Relaxed surfaces of Li2V2Mo3S10 (Cmcm)

Miller indices refer to the conventional cell with roughly a = 16.0 Å, b = 5.5 Å, c = 13.2 Å. A slab's termination, or an adsorbate's site, needn't be the most stable one. Unless it was free, the lattice is the bulk crystal's, which may come from another functional.

A (001) slab (4 Li, 6 Mo, 20 S and 4 V atoms), relaxed in r2SCAN:
34
Lattice="5.5448 0 0 2.7724 7.9998 0 0 0 27.8117" pbc="T T F"
Li 2.784 1.55 7.67
S 0.911 1.594 9.072
S 3.659 3.189 9.078
S 6.417 4.839 9.073
S 3.706 6.396 9.077
S 6.419 7.964 9.121
V 2.737 1.599 10.594
Mo 5.527 3.203 10.593
Mo 2.733 4.809 10.595
V 5.495 6.378 10.597
Mo 2.771 7.99 10.604
S 0.932 1.602 12.114
S 3.654 3.172 12.1
S 6.424 4.822 12.115
S 3.696 6.39 12.124
S 6.409 7.993 12.089
Li 2.78 1.659 13.898
Li 5.537 6.341 13.914
S 1.908 0.007 15.723
S 4.621 1.61 15.687
S 1.894 3.177 15.696
S 4.663 4.828 15.712
S 7.385 6.398 15.698
Mo 5.546 0.01 17.208
V 2.822 1.622 17.215
Mo 5.584 3.19 17.217
Mo 2.79 4.796 17.218
V 5.581 6.401 17.217
S 1.898 0.036 18.691
S 4.611 1.604 18.735
S 1.9 3.161 18.738
S 4.659 4.811 18.733
S 7.406 6.406 18.74
Li 5.533 6.45 20.142

A (512) slab (16 Li, 24 Mo, 80 S and 16 V atoms), relaxed in r2SCAN:
136
Lattice="15.7086 0 0 6.5205 14.6163 0 0 0 24.7146" pbc="T T F"
S 10.12 4.001 6.863
S 11.662 7.479 6.899
S 14.352 13.744 6.891
S 8.682 1.038 6.971
S 16.891 4.613 6.984
S 6.156 13.173 7.063
S 12.981 11.169 7.28
S 4.666 10.207 7.672
Li 8.473 13.531 7.83
Li 12.022 5.211 7.92
S 3.868 6.886 7.949
S 1.269 1.273 7.982
V 16.372 3.316 8.722
Mo 9.076 4.508 8.687
Mo 17.568 5.989 8.662
S 8.27 6.833 8.715
Mo 10.526 7.784 8.701
V 19.006 8.921 8.707
Mo 12.96 13.207 8.718
Mo 14.925 0.079 8.804
S 5.618 0.935 8.804
S 6.797 3.906 8.764
S 9.489 9.898 8.818
Mo 20.497 12.385 8.786
V 7.784 1.836 8.863
S 10.635 12.788 8.944
V 11.69 10.741 8.991
S 14.368 4.038 9.399
S 17.107 9.887 9.419
S 13.032 1.15 9.545
S 15.706 7.054 9.472
Li 6.058 7.733 9.465
S 18.372 12.905 9.482
Li 3.339 1.794 9.634
Li 10.52 0.462 9.706
Li 14.51 9.479 9.651
S 10.707 5.754 10.011
S 14.561 14.464 10.101
S 9.428 2.746 10.2
S 12.029 8.761 10.225
S 13.3 11.604 10.415
S 3.924 8.79 10.824
S 16.986 2.973 10.851
S 18.224 5.81 10.858
S 20.931 11.768 10.931
S 15.633 0.034 10.967
Mo 14.64 2.247 11.044
Mo 15.919 5.131 10.979
V 17.317 8.043 10.973
Mo 18.613 11.004 11.026
Mo 7.379 3.674 11.141
V 8.685 6.666 11.133
V 19.858 13.938 11.111
V 6.078 0.766 11.19
Mo 9.941 9.572 11.217
S 5.11 2.902 11.314
S 6.458 5.906 11.286
S 7.679 8.781 11.322
Mo 11.25 12.508 11.276
S 3.837 0.102 11.398
S 8.956 11.765 11.445
S 15.377 8.953 11.931
S 13.946 5.994 12.005
S 16.633 11.909 12.047
S 11.358 0.134 12.11
S 12.665 3.161 12.071
Li 11.467 5.475 12.304
Li 4.24 6.82 12.267
Li 6.843 12.769 12.448
Li 15.326 14.113 12.411
S 7.607 1.811 12.643
S 8.914 4.838 12.605
S 10.159 7.679 12.667
S 12.847 13.594 12.71
S 11.416 10.636 12.784
S 16.435 4.87 13.317
S 17.836 7.824 13.269
S 15.162 2.07 13.401
Mo 15.542 7.08 13.439
S 19.113 10.807 13.393
S 20.334 13.683 13.429
V 14.194 4.206 13.525
Mo 16.851 10.016 13.498
Mo 12.893 1.298 13.574
V 6.935 5.651 13.604
V 18.108 12.923 13.582
Mo 5.632 2.725 13.671
S 4.639 4.938 13.748
Mo 8.179 8.585 13.688
V 9.475 11.545 13.742
Mo 10.873 14.457 13.736
S 5.861 7.82 13.784
S 3.286 1.999 13.863
S 7.159 10.799 13.891
S 8.568 13.778 13.856
S 13.492 7.984 14.3
S 10.844 2.226 14.514
S 14.764 10.828 14.49
S 12.231 5.124 14.614
S 16.085 13.835 14.704
Li 9.752 4.51 15.008
Li 16.932 3.178 15.08
Li 12.282 10.11 15.063
S 7.24 3.822 15.169
S 8.421 6.683 15.233
Li 20.734 11.855 15.25
S 11.087 12.535 15.242
S 5.904 0.934 15.315
S 9.686 9.702 15.296
V 15.103 8.847 15.724
S 16.157 6.8 15.771
V 12.488 3.136 15.851
S 14.654 4.037 15.91
Mo 5.346 4.893 15.911
Mo 6.296 7.203 15.929
S 17.303 9.69 15.896
Mo 11.196 0.464 16.028
S 13.475 1.066 15.951
V 3.9 1.656 15.993
Mo 13.833 6.382 15.997
V 7.786 10.667 16.008
Mo 16.266 11.804 16.014
S 18.522 12.755 15.999
Mo 9.224 13.599 16.052
S 3.294 3.7 16.733
S 7.216 12.702 16.766
Li 14.77 14.377 16.795
Li 18.319 6.057 16.885
S 6.418 9.381 17.043
S 13.811 8.419 17.435
S 3.381 0.359 17.731
S 11.59 3.934 17.743
S 4.928 6.416 17.651
S 12.44 5.844 17.824
S 15.13 12.11 17.816
S 10.152 0.971 17.852

A (311) slab (12 Li, 18 Mo, 60 S and 12 V atoms), relaxed in r2SCAN:
102
Lattice="11.54 0 0 3.9963 13.7787 0 0 0 25.666" pbc="T T F"
S 3.817 6.213 6.448
S 13.198 13.755 6.394
Li 7.599 1.877 7.194
S 12.043 6.091 7.337
S 7.309 4.259 7.76
S 10.159 13.745 7.757
Mo 5.481 5.806 7.945
V 14.631 13.053 7.939
S 7.101 11.41 8.007
Mo 12.386 12.833 8.44
S 7.37 7.151 8.452
Mo 2.673 5.694 8.583
S 3.927 11.09 8.696
S 4.313 3.985 8.767
S 3.064 0.453 8.983
V 8.724 12.703 9.058
Li 7.422 9.388 9.155
V 11.338 5.484 9.315
S 1.375 3.849 9.423
S 12.454 10.785 9.516
S 4.356 7.042 9.576
S 11.488 0.277 9.747
Mo 5.735 12.38 9.729
S 9.839 3.753 9.897
Mo 8 5.3 9.863
Li 4.764 1.841 9.957
S 9.368 10.692 10.157
S 12.927 6.856 10.261
Li 11.122 8.777 10.378
S 8.478 0.014 10.509
Mo 14.216 12.109 10.57
S 9.814 6.66 10.699
S 6.653 3.533 10.837
V 4.838 5.072 10.808
S 6.152 10.382 11.029
S 9.375 13.519 11.14
V 11.138 11.91 11.208
S 3.578 3.268 11.637
Mo 1.805 4.872 11.565
S 6.666 6.361 11.615
Li 4.808 8.288 11.786
S 3.132 10.125 11.852
Mo 7.98 11.695 11.905
S 6.173 13.263 11.908
Mo 10.194 4.701 12.14
Li 7.13 1.276 12.196
S 11.962 3.075 12.332
S 3.587 6.191 12.48
S 11.565 9.954 12.478
V 4.868 11.461 12.708
S 14.675 13.038 12.733
S 8.854 2.885 12.933
V 7.121 4.463 12.958
S 11.964 5.969 13.188
S 8.401 9.732 13.186
S 11.567 12.848 13.334
Li 0.863 0.868 13.47
Mo 13.334 11.223 13.526
S 5.816 2.66 13.758
Mo 4.009 4.228 13.761
S 8.857 5.799 13.814
Li 7.181 7.636 13.88
S 8.411 12.655 14.029
S 5.323 9.562 14.051
Mo 10.184 11.051 14.101
S 2.614 2.404 14.526
V 12.391 4.014 14.458
S 5.837 5.541 14.637
S 5.336 12.39 14.829
V 7.151 10.851 14.858
S 13.715 9.263 14.967
Mo 9.313 3.814 15.096
S 11.054 2.13 15.157
Li 12.407 7.146 15.288
S 10.602 9.067 15.405
S 2.621 5.231 15.509
Li 3.229 0.304 15.709
Mo 3.988 10.623 15.803
S 13.69 12.17 15.769
S 8.044 1.868 15.919
Mo 6.254 3.543 15.937
S 7.633 8.882 16.09
S 11.075 5.138 16.15
S 10.614 12.075 16.243
V 12.191 10.439 16.351
Li 4.567 6.535 16.511
V 3.265 3.22 16.608
S 4.929 1.691 16.683
S 7.676 11.938 16.899
S 8.062 4.833 16.97
Mo 9.315 10.23 17.083
Mo 11.143 3.09 17.226
S 4.619 8.773 17.214
V 8.898 2.87 17.727
S 4.887 4.513 17.659
Mo 6.508 10.117 17.721
S 1.83 2.178 17.909
S 4.679 11.664 17.906
S 11.486 9.832 18.329
Li 0.394 0.267 18.473
S 8.172 9.71 19.218
S 10.331 2.168 19.272

A (112) slab (12 Li, 18 Mo, 60 S and 12 V atoms), relaxed in r2SCAN:
102
Lattice="8.4665 0 0 3.6313 16.8781 0 0 0 26.8785" pbc="T T F"
S 8.446 6.466 7.174
S 4.176 12.358 7.446
S 6.489 15.515 7.415
S 7.23 3.365 7.816
V 6.581 5.508 7.947
S 9.72 14.866 8.002
S 7.262 11.707 8.066
V 7.681 13.948 8.154
S 4.412 6.167 8.276
S 1.891 2.793 8.578
Mo 8.985 4.741 8.689
Mo 10.963 13.101 8.807
Li 4.832 16.72 8.901
Li 2.99 8.664 9.022
S 10.249 10.819 9.009
S 4.829 2.081 9.433
Mo 3.684 4.178 9.362
Mo 5.454 12.474 9.48
Li 8.019 16.396 9.498
S 4.153 14.501 9.635
S 4.81 10.133 9.834
Li 6.017 7.935 9.879
S 7.301 5.757 10.037
S 7.953 1.366 10.231
Mo 6.694 3.433 10.16
Mo 8.412 11.774 10.241
S 7.217 13.914 10.328
S 1.877 5.062 10.597
S 7.809 9.459 10.608
V 1.285 2.755 10.918
S 2.476 0.715 11.034
V 2.953 11.007 11.09
S 10.239 13.063 11.055
S 4.843 4.344 11.402
S 2.385 8.75 11.425
V 4.291 2.064 11.74
S 5.469 0.018 11.835
S 4.787 12.334 11.793
V 6.011 10.332 11.883
S 7.962 3.652 12.19
S 5.406 8.091 12.245
Mo 7.309 1.388 12.563
S 7.789 11.732 12.567
Mo 9.037 9.69 12.693
S 3.661 16.193 12.718
S 2.478 2.994 12.941
Li 1.195 5.225 13.027
Li 3.033 13.675 13.031
S 8.441 7.407 13.106
Mo 1.855 0.714 13.39
S 10.852 11.103 13.368
Mo 3.592 9.044 13.489
S 6.693 15.533 13.511
S 5.472 2.35 13.772
Li 6.046 12.96 13.848
Li 4.252 4.533 13.851
S 2.969 6.764 13.938
Mo 4.876 0.068 14.185
S 5.418 10.442 14.161
Mo 6.604 8.37 14.316
S 9.756 14.903 14.311
S 8.508 1.667 14.633
S 5.951 6.106 14.689
S 8.445 9.739 15.044
V 11.534 16.304 14.995
V 9.622 7.694 15.138
S 4.291 14.302 15.085
S 3.062 1.007 15.453
S 9.07 5.413 15.476
S 2.971 9.042 15.845
S 7.306 13.573 15.824
V 6.125 15.629 15.789
V 4.162 7.003 15.961
S 6.105 0.299 16.271
S 3.57 4.696 16.282
S 5.96 8.392 16.647
S 10.328 12.722 16.551
Mo 9.133 14.862 16.637
Mo 7.219 6.324 16.718
S 6.612 4 16.841
Li 7.896 1.823 17
S 4.268 16.503 17.044
S 4.925 12.134 17.243
S 9.085 7.677 17.445
Li 9.526 10.24 17.381
Mo 3.625 14.162 17.398
Mo 1.763 5.58 17.516
Li 2.457 1.094 17.856
S 7.296 15.817 17.87
Li 4.246 9.915 17.977
Mo 6.582 13.535 18.072
Mo 4.929 5.016 18.19
S 3.556 6.965 18.3
S 1.035 3.591 18.603
V 9.864 12.688 18.724
S 10.283 14.928 18.812
V 7.333 4.25 18.931
S 7.825 11.77 18.876
S 6.683 6.393 19.063
S 4.902 14.278 19.432
S 2.59 11.12 19.463
S 5.468 3.291 19.704
